Relaxed point defects in InAg2GaS4 (I-4)

Each is one defect in a periodic cell, named by the atoms that it adds and removes. Nearby atoms may have rearranged, and its site needn't be the most stable one. Unless it was free, the lattice is the bulk crystal's, which may come from another functional.

One interstitial In atom (Ag12Ga6In7S24, charge +2, atomic moments summing to 0.7 μB), loosely relaxed in r2SCAN:
49
Lattice="2.9114 -8.7342 -5.4369 2.9114 8.7342 -5.4369 8.7342 -2.9114 5.4369" pbc="T T T"
Ag 5.743 2.892 -8.111
S 7.415 -1.254 -6.854
S 4.12 1.348 -6.885
S 4.021 -4.508 -6.778
Ag 5.82 -5.818 -5.495
In 8.698 -2.907 -5.413
Ag 5.697 0.054 -5.421
Ag 11.559 0.088 -5.389
In 8.669 2.94 -5.417
S 4.79 3.884 -4.42
S 7.128 -4.217 -4.064
S 12.793 -4.03 -4.1
S 4.422 -7.343 -4.002
S 4.428 -1.599 -4.012
S 10.199 -1.556 -4.01
S 7.256 1.456 -4.012
In 1.993 5.331 -3.453
Ag 4.65 5.88 -3.161
Ag 8.682 -5.776 -2.784
Ga 5.831 -8.579 -2.696
Ga 5.795 -2.929 -2.742
Ga 5.863 2.718 -2.744
Ga 11.525 2.895 -2.703
Ag 8.645 5.761 -2.684
Ga 11.454 -2.857 -2.649
Ag 2.859 -0.161 -2.617
Ag 8.695 -0.085 -2.625
S 4.475 -4.289 -1.477
S 4.442 1.498 -1.467
S 7.027 4.225 -1.45
S 10.155 -10.122 -1.378
S 7.134 -7.263 -1.417
S 10.205 -4.275 -1.409
S 1.154 -1.566 -1.361
S 7.082 -1.597 -1.397
S 10.226 1.524 -1.395
Ag 3.12 -2.598 -0.252
In 11.625 -11.538 0.004
In 11.488 -0.111 -0.019
In 5.777 -0.019 -0.033
Ag 8.61 2.883 0.021
In 11.502 -5.741 0.095
Ag 8.683 -2.886 0.1
S 7.293 1.285 1.447
S 10.029 -7.122 1.504
S 7.287 -4.505 1.466
S 4.259 -1.249 1.512
S 10.051 -1.343 1.564
Ga 8.543 -0.098 2.758

S in place of one Ag atom (Ag11Ga6In6S25, charge +1), loosely relaxed in r2SCAN:
48
Lattice="2.9114 -8.7342 -5.4369 2.9114 8.7342 -5.4369 8.7342 -2.9114 5.4369" pbc="T T T"
S 5.468 2.232 -8.48
Ag 5.846 -2.988 -8.123
Ga 8.802 -0.039 -7.966
S 4.338 1.235 -7.017
S 4.257 -4.485 -6.807
S 7.423 -1.425 -6.827
In 8.722 -2.979 -5.39
In 2.955 -2.908 -5.391
Ag 11.664 -0.008 -5.425
In 2.97 3.054 -5.439
Ag 5.727 -5.885 -5.253
Ag 5.941 -0.013 -5.338
S 13.023 -4.349 -4.052
S 4.486 -1.553 -3.994
S 10.296 -1.632 -4.024
S 7.208 1.667 -4.001
S 4.54 4.269 -4.021
S 4.306 -7.57 -3.862
S 7.178 -4.227 -3.943
Ga 11.604 -3.055 -2.849
Ag 8.761 0.028 -2.773
Ag 8.755 -5.803 -2.657
Ga 5.853 -2.849 -2.664
Ag 2.959 0.055 -2.701
Ga 5.824 2.916 -2.681
S 10.348 -10.062 -1.476
S 4.507 -4.235 -1.521
S 1.331 -1.504 -1.454
S 10.38 1.55 -1.505
S 10.374 -4.251 -1.384
S 7.169 -1.451 -1.428
S 4.481 1.612 -1.35
S 7.148 4.289 -1.424
S 7.126 -7.318 -1.348
Ag 2.981 -2.89 -0.082
Ag 8.706 2.823 -0.078
In 11.522 5.749 -0.102
In 5.779 -5.683 -0.014
Ag 8.724 -2.86 0.001
In 5.848 0.053 0.026
S 10.021 -7.03 1.395
S 7.32 -4.393 1.447
S 10.193 -1.269 1.364
S 4.211 -1.22 1.41
S 7.389 1.333 1.481
Ga 8.717 -5.714 2.668
Ag 5.736 -2.815 2.7
Ga 8.803 0.016 2.696

S in place of one Ga atom (Ag12Ga5In6S25, charge +1), loosely relaxed in r2SCAN:
48
Lattice="2.9114 -8.7342 -5.4369 2.9114 8.7342 -5.4369 8.7342 -2.9114 5.4369" pbc="T T T"
Ag 5.828 2.899 -8.157
Ag 5.752 -2.864 -8.124
S 4.214 -4.464 -6.855
S 7.423 -1.359 -6.874
S 4.227 1.378 -6.841
Ag 5.87 -5.857 -5.492
In 8.723 -2.896 -5.422
Ag 5.843 -0.006 -5.436
Ag 5.79 5.807 -5.431
S 4.473 -7.404 -4.028
S 7.198 -4.249 -4.021
S 13.001 -4.195 -4.013
S 4.469 -1.621 -4.01
S 10.31 -1.612 -4.019
S 7.228 1.511 -3.953
S 4.364 4.327 -3.999
Ag 2.87 -0.057 -2.761
S 5.834 2.854 -2.757
Ga 5.814 -8.717 -2.727
Ag 8.733 -5.831 -2.679
Ga 5.824 -2.943 -2.73
Ga 11.649 -2.91 -2.692
Ag 8.816 -0.059 -2.676
Ga 11.644 2.906 -2.721
S 7.142 -1.568 -1.451
S 4.508 1.478 -1.502
S 7.186 4.334 -1.457
S 10.333 -10.087 -1.437
S 7.127 -7.38 -1.417
S 4.501 -4.287 -1.422
S 10.332 -4.277 -1.421
S 1.297 -1.549 -1.421
S 10.311 1.57 -1.427
In 11.643 -11.627 -0.003
Ag 8.753 -8.722 0.006
In 5.843 -5.81 -0.011
In 11.633 -5.829 0.005
Ag 8.732 -2.911 0.012
In 5.869 -0.046 0.016
In 11.617 0.015 -0.012
Ag 8.708 2.959 -0.007
S 10.103 -7.134 1.445
S 7.359 -4.516 1.442
S 4.253 -1.295 1.408
S 10.099 -1.298 1.433
S 7.361 1.326 1.422
Ag 5.842 -2.851 2.685
Ga 8.73 0.01 2.713

S in place of one Ga atom (Ag12Ga5In6S25, charge +2, atomic moments summing to 0.7 μB), loosely relaxed in r2SCAN:
48
Lattice="2.9114 -8.7342 -5.4369 2.9114 8.7342 -5.4369 8.7342 -2.9114 5.4369" pbc="T T T"
Ag 5.768 -2.812 -8.125
Ga 8.744 -0.035 -8.119
S 4.241 -4.42 -6.897
S 4.249 1.356 -6.914
S 7.363 -1.338 -6.83
In 8.623 -2.902 -5.404
Ag 5.867 0.144 -5.359
Ag 5.621 -5.802 -5.297
S 12.948 -4.255 -4.105
S 10.287 -1.634 -4.088
S 4.415 -7.501 -3.964
S 7.175 -4.257 -3.969
S 4.478 -1.572 -4.042
S 7.264 1.713 -3.984
S 4.584 4.225 -3.962
Ag 2.926 -5.838 -2.768
Ga 11.633 -2.94 -2.753
S 5.84 2.985 -2.812
Ag 8.792 -5.864 -2.706
Ga 5.821 -2.874 -2.727
Ag 8.815 -0.068 -2.685
Ag 3.002 -0.142 -2.564
S 7.055 4.273 -1.673
S 4.496 -4.264 -1.465
S 10.376 -10.065 -1.438
S 7.151 -7.386 -1.443
S 10.309 -4.245 -1.442
S 1.301 -1.609 -1.417
S 7.102 -1.494 -1.434
S 10.345 1.538 -1.409
S 4.196 1.429 -1.121
In 5.922 -5.733 -0.101
Ag 8.606 2.961 -0.117
Ag 8.759 -8.723 -0.006
In 11.642 -5.782 -0.031
Ag 2.937 -2.892 -0.004
Ag 8.745 -2.814 -0.01
In 11.609 -0.1 -0.036
In 5.754 -0.046 0.083
S 10.145 -7.148 1.403
S 7.447 -4.526 1.406
S 7.386 1.299 1.386
S 4.268 -1.401 1.537
S 10.176 -1.35 1.498
Ag 6.001 -2.888 2.638
Ga 8.767 -5.882 2.693
Ga 8.772 0.016 2.681
In 8.722 -2.933 5.391

S in place of one In atom (Ag12Ga6In5S25, charge +1), loosely relaxed in r2SCAN:
48
Lattice="2.9114 -8.7342 -5.4369 2.9114 8.7342 -5.4369 8.7342 -2.9114 5.4369" pbc="T T T"
Ag 5.838 -2.967 -8.143
Ga 8.747 -0.059 -8.144
S 7.408 -1.374 -6.865
S 4.255 1.359 -6.914
S 4.227 -4.471 -6.838
In 2.952 2.889 -5.479
Ag 5.811 -5.86 -5.387
In 8.732 -2.906 -5.432
Ag 5.8 -0.007 -5.419
In 8.688 2.897 -5.442
S 4.458 -7.51 -4.085
S 7.177 -4.223 -4.017
S 4.422 -1.597 -3.982
S 10.322 -1.599 -4.041
S 7.192 1.577 -3.991
S 4.465 4.214 -4.035
S 13.028 -4.325 -3.934
Ag 2.981 -5.884 -2.82
Ga 11.479 2.869 -2.763
Ag 8.725 -5.819 -2.707
Ga 5.812 -2.926 -2.731
Ga 11.669 -2.93 -2.746
Ag 2.939 0.005 -2.683
Ag 8.749 -0.046 -2.731
Ga 5.829 2.906 -2.737
Ag 8.718 5.904 -2.624
S 10.391 -10.099 -1.475
S 4.467 -4.305 -1.47
S 10.313 -4.262 -1.451
S 7.117 -7.368 -1.44
S 7.123 -1.569 -1.44
S 4.527 1.557 -1.423
S 10.278 1.552 -1.387
S 7.118 4.291 -1.449
S 1.209 -1.402 -1.325
S 0.093 -0.085 -0.161
Ag 8.799 -8.711 -0.026
In 11.635 -5.788 -0.034
Ag 2.938 -2.899 0.029
Ag 8.736 -2.894 0.001
In 5.852 0.007 -0.018
Ag 8.676 2.994 0.077
S 7.312 -4.472 1.423
S 4.302 -1.313 1.418
S 10.142 -1.317 1.415
S 7.369 1.308 1.438
S 10.11 -7.055 1.502
Ga 8.789 0.021 2.669

S in place of one In atom (Ag12Ga6In5S25, charge +2, atomic moments summing to 0.7 μB), loosely relaxed in r2SCAN:
48
Lattice="2.9114 -8.7342 -5.4369 2.9114 8.7342 -5.4369 8.7342 -2.9114 5.4369" pbc="T T T"
Ag 5.803 -2.999 -8.187
Ga 8.763 -0.176 -8.171
S 7.364 -1.386 -6.895
S 4.23 1.384 -6.946
S 4.226 -4.424 -6.821
Ag 5.849 -5.79 -5.46
In 8.708 -2.937 -5.461
Ag 5.797 0.064 -5.455
In 2.979 2.944 -5.491
In 8.645 2.939 -5.454
Ag 11.394 0.224 -5.325
S 4.371 -7.6 -4.361
S 4.479 -1.599 -4.051
S 10.297 -1.632 -4.062
S 7.189 -4.25 -4.008
S 7.212 1.566 -3.995
S 4.508 4.235 -4.026
S 12.885 -4.41 -3.776
Ag 2.997 -5.935 -2.868
Ga 5.814 -2.928 -2.752
Ag 8.771 -5.819 -2.686
Ga 11.578 -2.934 -2.67
Ag 3.081 -0.002 -2.71
Ag 8.822 -0.007 -2.721
Ga 5.868 2.907 -2.734
Ga 11.527 2.922 -2.714
Ag 8.834 5.865 -2.568
S 7.005 -7.315 -1.573
S 4.426 -4.3 -1.525
S 7.142 -1.56 -1.482
S 1.312 -1.333 -1.482
S 10.225 -4.239 -1.361
S 4.565 1.564 -1.396
S 7.163 4.262 -1.411
S 10.625 -10.229 -1.26
S 10.286 1.619 -1.338
S 0.115 0.043 -0.175
Ag 2.865 -2.838 -0.105
In 11.586 -5.763 0.014
In 5.856 -0.048 -0.031
Ag 8.674 -2.832 0.069
Ag 8.589 2.927 0.215
S 7.315 -4.485 1.415
S 4.345 -1.409 1.432
S 10.212 -1.33 1.407
S 10.078 -7.094 1.487
S 7.334 1.178 1.549
Ga 8.924 0.006 2.665

Ag in place of one S atom (Ag13Ga6In6S23, charge +1), loosely relaxed in r2SCAN:
48
Lattice="2.9114 -8.7342 -5.4369 2.9114 8.7342 -5.4369 8.7342 -2.9114 5.4369" pbc="T T T"
Ag 5.845 -2.837 -8.096
S 4.237 -4.425 -6.869
S 4.251 1.409 -6.888
S 7.518 -1.35 -6.845
Ag 5.53 -0.418 -5.778
Ag 5.818 -5.827 -5.436
In 8.778 -2.935 -5.41
In 2.925 2.934 -5.425
In 8.549 2.766 -5.253
S 10.39 -1.606 -4.091
S 4.458 -7.408 -4.008
S 7.208 -4.225 -4.011
S 13.049 -4.219 -4.018
S 4.453 4.292 -4.018
S 4.41 -1.62 -3.941
Ag 6.975 1.046 -3.825
Ga 5.866 -8.674 -2.728
Ag 2.982 -5.754 -2.701
Ga 5.827 -2.955 -2.711
Ga 11.691 -2.917 -2.732
Ag 2.853 0.052 -2.697
Ga 5.786 3.029 -2.7
Ag 8.73 -5.808 -2.636
Ag 9.071 -0.284 -2.46
S 10.344 -10.085 -1.467
S 7.084 -1.419 -1.523
S 4.526 1.571 -1.474
S 7.181 4.31 -1.471
S 7.084 -7.299 -1.399
S 4.558 -4.281 -1.361
S 10.348 -4.224 -1.424
S 1.3 -1.534 -1.442
S 10.351 1.585 -1.431
Ag 8.776 -8.638 -0.114
Ag 8.662 -2.826 -0.082
In 11.612 -5.825 -0.005
Ag 2.939 -2.873 -0.035
In 5.82 0.069 0.045
Ag 8.728 2.938 -0.001
S 7.365 -4.548 1.339
S 10.11 -7.139 1.44
S 4.29 -1.274 1.426
S 10.08 -1.281 1.397
S 7.371 1.37 1.453
Ag 5.897 -2.914 2.619
Ga 8.739 -5.784 2.668
Ga 8.744 0.035 2.714
In 8.743 -2.881 5.414

Ag in place of one S atom (Ag13Ga6In6S23, charge +3), loosely relaxed in r2SCAN:
48
Lattice="2.9114 -8.7342 -5.4369 2.9114 8.7342 -5.4369 8.7342 -2.9114 5.4369" pbc="T T T"
Ag 5.768 -2.864 -8.102
S 4.221 -4.49 -6.883
S 7.533 -1.43 -6.932
S 4.255 1.378 -6.869
Ag 5.571 -0.481 -5.908
Ag 5.87 -5.845 -5.478
Ag 11.834 -0.123 -5.354
Ag 5.876 5.723 -5.443
In 8.729 -2.767 -5.262
S 4.349 -1.525 -4.055
S 4.36 4.248 -4.061
S 4.489 -7.405 -4.005
S 7.157 -4.197 -4.015
S 13.018 -4.203 -4.006
S 10.334 -1.535 -3.933
Ga 5.85 -8.739 -2.795
Ga 5.727 -2.825 -2.848
Ag 2.699 -0.011 -2.817
Ag 2.966 -5.841 -2.704
Ga 11.668 -2.916 -2.701
Ag 8.525 2.754 -2.661
Ag 8.642 -5.848 -2.626
Ag 8.986 -0.162 -2.279
Ga 5.227 3.249 -2.311
S 4.579 -4.268 -1.483
S 7.051 -1.473 -1.528
S 4.398 1.397 -1.505
S 10.368 -10.177 -1.45
S 7.248 -7.589 -1.379
S 10.306 -4.283 -1.449
S 1.38 -1.594 -1.373
S 6.968 4.313 -1.417
S 10.417 1.602 -1.332
In 6.547 -5.411 -0.671
Ag 8.578 -2.927 -0.163
In 11.627 -5.854 -0.05
In 0.054 -0.017 0.011
In 5.816 0.013 0.032
In 11.607 -0.158 0.06
Ag 8.589 3.013 0.183
S 10.167 -7.174 1.438
S 9.936 -1.363 1.36
S 4.259 -1.344 1.357
S 7.354 -4.593 1.505
S 7.309 1.327 1.469
Ga 8.894 -5.87 2.742
Ag 5.806 -2.787 2.674
Ga 8.699 -0.004 2.725

Ag in place of one S atom (Ag13Ga6In6S23, charge -1), loosely relaxed in r2SCAN:
48
Lattice="2.9114 -8.7342 -5.4369 2.9114 8.7342 -5.4369 8.7342 -2.9114 5.4369" pbc="T T T"
Ag 5.884 -2.754 -8.059
S 4.159 -4.369 -6.893
S 4.232 1.494 -6.9
S 7.542 -1.249 -6.787
Ag 5.49 -0.335 -5.762
In 8.793 -2.951 -5.488
Ag 5.821 5.588 -5.459
In 2.913 3.021 -5.397
In 8.916 2.474 -5.337
Ag 5.499 -5.628 -5.179
S 10.377 -1.599 -4.112
S 13.029 -4.212 -4.01
S 7.19 -4.122 -4.018
S 4.361 -1.605 -3.952
Ag 7.096 1.132 -3.976
S 4.369 -7.47 -3.871
S 4.356 4.258 -3.877
Ag 8.956 -5.655 -2.931
Ga 5.956 -8.728 -2.779
Ga 5.807 -2.899 -2.678
Ga 11.71 -2.848 -2.743
Ga 5.585 2.568 -2.71
Ag 8.789 5.633 -2.728
Ag 3.027 -5.58 -2.609
Ag 2.93 0.063 -2.597
Ag 9.057 -0.216 -2.518
S 7.405 -7.327 -1.776
S 10.368 -10.153 -1.477
S 7.057 -1.341 -1.531
S 6.996 4.216 -1.538
S 10.344 -4.143 -1.437
S 1.366 -1.6 -1.379
S 10.33 1.634 -1.433
S 4.741 -4.323 -1.299
S 4.182 1.626 -1.062
Ag 8.74 -8.671 -0.143
Ag 8.654 -2.697 -0.098
Ag 8.656 3.071 -0.075
In 11.552 -5.784 -0.009
In 0.054 -0.007 -0.01
In 5.696 0.053 0.053
S 7.495 -4.49 1.308
S 7.451 1.278 1.329
S 10.086 -7.151 1.428
S 4.28 -1.443 1.41
S 10.145 -1.302 1.428
Ga 8.754 -5.75 2.68
Ga 8.745 -0.009 2.697

Ag in place of one Ga atom (Ag13Ga5In6S24, charge -2), relaxed in r2SCAN:
48
Lattice="2.9114 -8.7342 -5.4369 2.9114 8.7342 -5.4369 8.7342 -2.9114 5.4369" pbc="T T T"
In 5.834 -0.014 -10.85
Ag 5.815 -2.941 -8.175
Ga 8.755 -0.063 -8.159
Ag 5.797 2.932 -8.101
S 7.46 -1.412 -6.869
S 4.211 -4.462 -6.841
S 4.183 1.4 -6.828
Ag 5.806 -0.043 -5.498
Ag 11.618 0.008 -5.45
In 8.743 2.811 -5.5
In 8.855 -2.902 -5.448
Ag 5.801 -5.821 -5.35
S 7.257 1.497 -4.188
S 4.367 4.348 -4.116
S 7.213 -4.164 -4.037
S 4.445 -1.612 -4.023
S 4.428 -7.459 -3.937
S 13.037 -4.18 -3.938
S 10.299 -1.545 -3.942
Ag 8.794 -5.78 -2.82
Ag 8.649 0.009 -2.777
Ga 5.839 -2.904 -2.734
Ga 11.655 -2.867 -2.698
Ag 2.924 -0.026 -2.676
Ag 5.836 2.897 -2.681
Ga 11.566 2.919 -2.745
Ag 8.806 5.812 -2.636
S 7.21 -7.374 -1.554
S 4.549 -4.28 -1.458
S 1.243 -1.536 -1.481
S 10.247 1.554 -1.495
S 10.375 -10.084 -1.395
S 10.338 -4.266 -1.435
S 7.109 -1.536 -1.421
S 4.363 1.443 -1.293
S 7.304 4.352 -1.295
Ag 2.891 -2.903 -0.069
In 11.628 -5.825 0
Ag 8.734 -2.876 0.004
In 5.728 -0.02 0.012
In 11.625 0.122 -0.004
Ag 8.778 2.906 0.099
S 10.076 -7.119 1.435
S 7.351 -4.523 1.351
S 10.127 -1.299 1.416
S 7.381 1.243 1.421
S 4.28 -1.408 1.464
Ga 8.762 -0.021 2.714

Ag in place of one Ga atom (Ag13Ga5In6S24, charge -1, atomic moments summing to 0.8 μB), relaxed in r2SCAN:
48
Lattice="2.9114 -8.7342 -5.4369 2.9114 8.7342 -5.4369 8.7342 -2.9114 5.4369" pbc="T T T"
Ag 5.785 -2.911 -8.159
Ga 8.76 -0.043 -8.159
Ag 5.814 2.929 -8.114
S 7.467 -1.408 -6.877
S 4.212 -4.456 -6.844
S 4.208 1.393 -6.829
Ag 5.819 -0.069 -5.499
In 8.754 2.818 -5.472
In 2.922 -8.732 -5.424
Ag 5.804 -5.835 -5.374
In 8.834 -2.892 -5.428
S 7.247 1.488 -4.156
S 4.354 4.352 -4.072
S 4.443 -7.45 -3.958
S 7.206 -4.18 -4.04
S 13.02 -4.177 -3.966
S 4.445 -1.614 -4.011
S 10.306 -1.552 -3.947
Ag 8.787 -5.782 -2.804
Ag 8.673 0.013 -2.78
Ga 5.835 -2.916 -2.728
Ga 11.65 -2.873 -2.683
Ag 2.888 -0.057 -2.668
Ag 5.829 2.93 -2.684
Ga 11.585 2.901 -2.744
S 7.202 -7.371 -1.532
S 10.266 1.542 -1.475
S 10.375 -10.079 -1.416
S 4.548 -4.289 -1.434
S 10.333 -4.267 -1.427
S 1.256 -1.572 -1.441
S 7.121 -1.541 -1.434
S 4.353 1.448 -1.351
S 7.297 4.374 -1.323
Ag 8.712 -8.733 -0.019
In 11.626 -5.822 0.006
Ag 2.888 -2.917 -0.047
Ag 8.722 -2.882 0.006
In 5.757 -0.009 -0.021
In 11.627 0.075 0.007
Ag 8.779 2.924 0.061
S 10.083 -7.134 1.435
S 7.352 -4.521 1.386
S 4.285 -1.377 1.44
S 10.121 -1.311 1.426
S 7.378 1.269 1.403
Ga 8.759 -0.003 2.704
Ag 5.871 -2.89 2.777

Ag in place of one In atom (Ag13Ga6In5S24, charge -2), relaxed in r2SCAN:
48
Lattice="2.9114 -8.7342 -5.4369 2.9114 8.7342 -5.4369 8.7342 -2.9114 5.4369" pbc="T T T"
Ag 5.78 -2.869 -8.155
Ag 5.86 2.858 -8.144
S 4.21 -4.481 -6.882
S 7.456 -1.366 -6.88
S 4.178 1.362 -6.857
In 8.77 -2.888 -5.451
Ag 5.824 0.001 -5.477
Ag 5.744 5.829 -5.492
Ag 2.915 -8.706 -5.414
Ag 5.824 -5.851 -5.401
In 2.91 -2.963 -5.437
S 4.49 -7.396 -3.974
S 7.226 -4.211 -4.017
S 12.989 -4.218 -3.967
S 4.479 -1.628 -4.034
S 10.283 -1.619 -3.973
S 7.191 1.608 -4.03
S 4.444 4.217 -4.004
Ga 5.814 -8.665 -2.749
Ag 8.748 -5.849 -2.7
Ga 11.646 -3.001 -2.71
Ga 5.835 -2.927 -2.732
Ag 2.868 -0.047 -2.722
Ag 8.747 0.009 -2.715
Ga 5.815 2.907 -2.737
S 10.327 -10.11 -1.5
S 1.309 -1.549 -1.465
S 4.5 1.533 -1.472
S 10.343 1.558 -1.454
S 7.129 4.278 -1.463
S 7.172 -7.396 -1.387
S 4.54 -4.266 -1.413
S 10.294 -4.291 -1.357
S 7.12 -1.533 -1.44
Ag 8.8 -8.818 -0.034
In 5.859 -5.828 -0.016
In 5.785 -0.001 0.003
In 11.618 0.011 -0.009
Ag 8.778 2.98 0.013
Ag 8.695 -2.885 0.056
S 10.117 -7.192 1.422
S 7.371 -4.55 1.442
S 4.243 -1.308 1.406
S 10.091 -1.274 1.431
S 7.358 1.338 1.358
Ga 8.823 -5.816 2.727
Ag 5.84 -2.877 2.702
Ga 8.648 -0.008 2.723

Ag in place of one In atom (Ag13Ga6In5S24, charge -1, atomic moments summing to 0.8 μB), relaxed in r2SCAN:
48
Lattice="2.9114 -8.7342 -5.4369 2.9114 8.7342 -5.4369 8.7342 -2.9114 5.4369" pbc="T T T"
Ag 5.76 -2.866 -8.179
S 4.211 -4.473 -6.88
S 7.444 -1.38 -6.878
S 4.196 1.373 -6.865
Ag 5.824 0 -5.477
Ag 2.93 -8.725 -5.434
Ag 5.807 -5.845 -5.403
In 8.757 -2.897 -5.437
S 4.507 -7.427 -3.982
S 7.213 -4.219 -4.012
S 12.979 -4.204 -3.982
S 4.476 -1.624 -4.034
S 10.294 -1.617 -3.982
S 7.186 1.603 -4.024
S 4.454 4.245 -4.013
Ga 5.822 -8.681 -2.708
Ag 2.966 -5.885 -2.742
Ag 8.737 -5.839 -2.705
Ga 11.646 -2.982 -2.694
Ga 5.831 -2.923 -2.731
Ag 2.894 -0.049 -2.737
Ag 8.755 0.005 -2.72
Ga 5.811 2.911 -2.741
S 10.346 -10.162 -1.503
S 1.307 -1.53 -1.476
S 4.497 1.547 -1.461
S 7.185 -7.395 -1.371
S 4.52 -4.279 -1.43
S 10.295 -4.288 -1.368
S 7.122 -1.535 -1.442
S 10.324 1.568 -1.433
S 7.128 4.269 -1.447
Ag 2.87 -2.866 -0.066
Ag 8.82 -8.842 -0.048
In 11.635 -5.86 0.003
In 5.846 -5.827 -0.002
Ag 8.703 -2.883 0.043
In 5.798 0.008 -0.012
In 11.635 0.021 -0.014
Ag 8.734 2.975 0.055
S 10.105 -7.181 1.433
S 7.361 -4.525 1.443
S 4.255 -1.299 1.418
S 10.114 -1.287 1.424
S 7.356 1.311 1.404
Ga 8.776 -5.818 2.726
Ag 5.794 -2.875 2.7
Ga 8.696 -0.025 2.717

Ga in place of one S atom (Ag12Ga7In6S23, charge +1), relaxed in r2SCAN:
48
Lattice="2.9114 -8.7342 -5.4369 2.9114 8.7342 -5.4369 8.7342 -2.9114 5.4369" pbc="T T T"
Ag 5.899 -2.789 -8.09
S 4.17 -4.368 -6.928
S 4.262 1.485 -6.871
S 7.523 -1.281 -6.787
Ag 5.641 -0.208 -5.636
Ag 5.753 5.714 -5.462
In 8.789 -2.956 -5.441
Ag 5.509 -5.652 -5.247
S 10.344 -1.579 -4.072
S 7.173 -4.168 -4.026
S 13.021 -4.211 -4.001
S 4.378 -1.574 -3.985
Ga 7.092 1.453 -3.99
S 4.379 4.205 -3.955
S 4.376 -7.466 -3.924
Ag 8.926 -5.669 -2.888
Ga 5.898 -8.725 -2.78
Ag 2.999 -5.628 -2.721
Ga 5.792 -2.899 -2.74
Ga 11.708 -2.852 -2.72
Ag 2.864 0.046 -2.676
Ag 8.856 -0.118 -2.629
Ga 5.526 2.744 -2.573
S 7.337 -7.339 -1.703
S 10.337 -10.129 -1.481
S 7.033 -1.355 -1.549
S 10.268 1.61 -1.507
S 7.025 4.222 -1.542
S 4.622 -4.268 -1.353
S 10.322 -4.132 -1.433
S 1.3 -1.585 -1.432
S 4.203 1.581 -1.161
Ag 8.729 -8.696 -0.107
In 5.974 -6.05 -0.11
In 11.565 -5.774 -0.051
Ag 8.602 -2.732 -0.103
In 11.573 0.068 -0.012
Ag 8.677 3.05 -0.045
In 5.705 0.047 0.068
S 7.397 -4.513 1.292
S 7.407 1.305 1.341
S 10.082 -7.127 1.385
S 4.251 -1.415 1.413
S 10.082 -1.306 1.399
Ga 8.729 -5.774 2.637
Ag 5.873 -3.006 2.679
Ga 8.718 0.006 2.69
In 8.741 -2.913 5.408

Ga in place of one S atom (Ag12Ga7In6S23, charge +3), relaxed in r2SCAN:
48
Lattice="2.9114 -8.7342 -5.4369 2.9114 8.7342 -5.4369 8.7342 -2.9114 5.4369" pbc="T T T"
Ag 5.824 -2.874 -8.095
S 4.248 -4.479 -6.868
S 7.495 -1.34 -6.884
S 4.256 1.446 -6.853
Ag 6.068 -5.847 -5.65
Ag 5.637 -0.263 -5.707
In 8.82 -2.773 -5.347
S 4.58 -7.34 -4.117
S 7.205 -4.178 -4.072
S 4.457 4.318 -4.076
S 13.074 -4.162 -3.977
S 4.365 -1.566 -4.009
S 10.388 -1.514 -3.978
Ga 6.651 0.654 -3.486
Ga 5.826 -8.685 -2.786
Ag 2.956 -5.885 -2.822
Ga 5.739 -2.93 -2.836
Ag 2.62 -0.018 -2.802
Ga 11.702 -2.883 -2.695
Ag 8.615 5.842 -2.66
Ag 8.639 -5.791 -2.626
Ag 8.949 -0.209 -2.42
Ga 5.24 3.411 -2.231
S 4.617 1.321 -1.679
S 10.368 -10.165 -1.506
S 4.554 -4.334 -1.491
S 10.329 -4.241 -1.463
S 7.031 -1.507 -1.499
S 7.255 -7.537 -1.391
S 1.313 -1.607 -1.382
S 10.29 1.613 -1.435
S 7.07 4.274 -1.336
In 6.443 -5.48 -0.481
In 11.61 -5.84 -0.073
Ag 3.038 -2.901 -0.085
Ag 8.676 -2.916 -0.05
Ag 8.993 -8.802 0.043
In 0.056 0.03 -0.008
In 11.605 0.044 -0.007
In 5.855 0.003 0.142
Ag 8.792 2.969 0.105
S 10.03 -1.26 1.346
S 4.26 -1.321 1.423
S 10.144 -7.107 1.451
S 7.336 -4.453 1.505
S 7.359 1.396 1.467
Ga 8.757 -5.82 2.699
Ga 8.719 0.024 2.711

Ga in place of one S atom (Ag12Ga7In6S23, charge -1), relaxed in r2SCAN:
48
Lattice="2.9114 -8.7342 -5.4369 2.9114 8.7342 -5.4369 8.7342 -2.9114 5.4369" pbc="T T T"
Ag 5.816 -2.945 -8.172
S 7.493 -1.395 -6.978
S 4.16 -4.403 -6.87
S 4.279 1.365 -6.813
Ag 5.728 -0.335 -5.569
In 8.783 -2.861 -5.453
Ag 5.876 5.744 -5.454
Ag 5.686 -5.668 -5.293
In 8.722 2.753 -5.207
S 10.43 -1.604 -4.064
S 4.415 -7.413 -3.956
S 13.059 -4.225 -4.033
S 7.2 -4.097 -4.005
S 4.312 -1.629 -3.959
Ga 7.11 1.066 -3.973
S 4.432 4.229 -4.01
Ga 5.894 -8.694 -2.75
Ag 8.794 -5.743 -2.813
Ga 5.838 2.77 -2.772
Ga 5.769 -2.893 -2.703
Ga 11.742 -2.906 -2.725
Ag 8.782 5.71 -2.734
Ag 2.958 -5.719 -2.61
Ag 8.874 -0.319 -2.578
Ag 2.924 0.073 -2.605
S 7.197 -7.272 -1.575
S 10.346 -10.103 -1.465
S 10.352 -4.217 -1.466
S 10.273 1.548 -1.518
S 7.075 4.305 -1.462
S 4.628 -4.299 -1.369
S 1.333 -1.577 -1.392
S 7.023 -1.47 -1.389
S 4.348 1.671 -1.262
Ag 8.696 -8.645 -0.143
Ag 8.775 -2.755 -0.084
Ag 8.717 3.005 -0.072
In 11.535 -5.832 0.01
In 0.04 0.026 -0.021
In 5.714 0.104 0.033
In 11.648 0.071 -0.026
S 7.522 -4.436 1.352
S 4.299 -1.338 1.432
S 10.142 -1.26 1.435
S 7.411 1.335 1.371
S 10.065 -7.18 1.458
Ga 8.737 -5.773 2.692
Ga 8.724 0.018 2.694
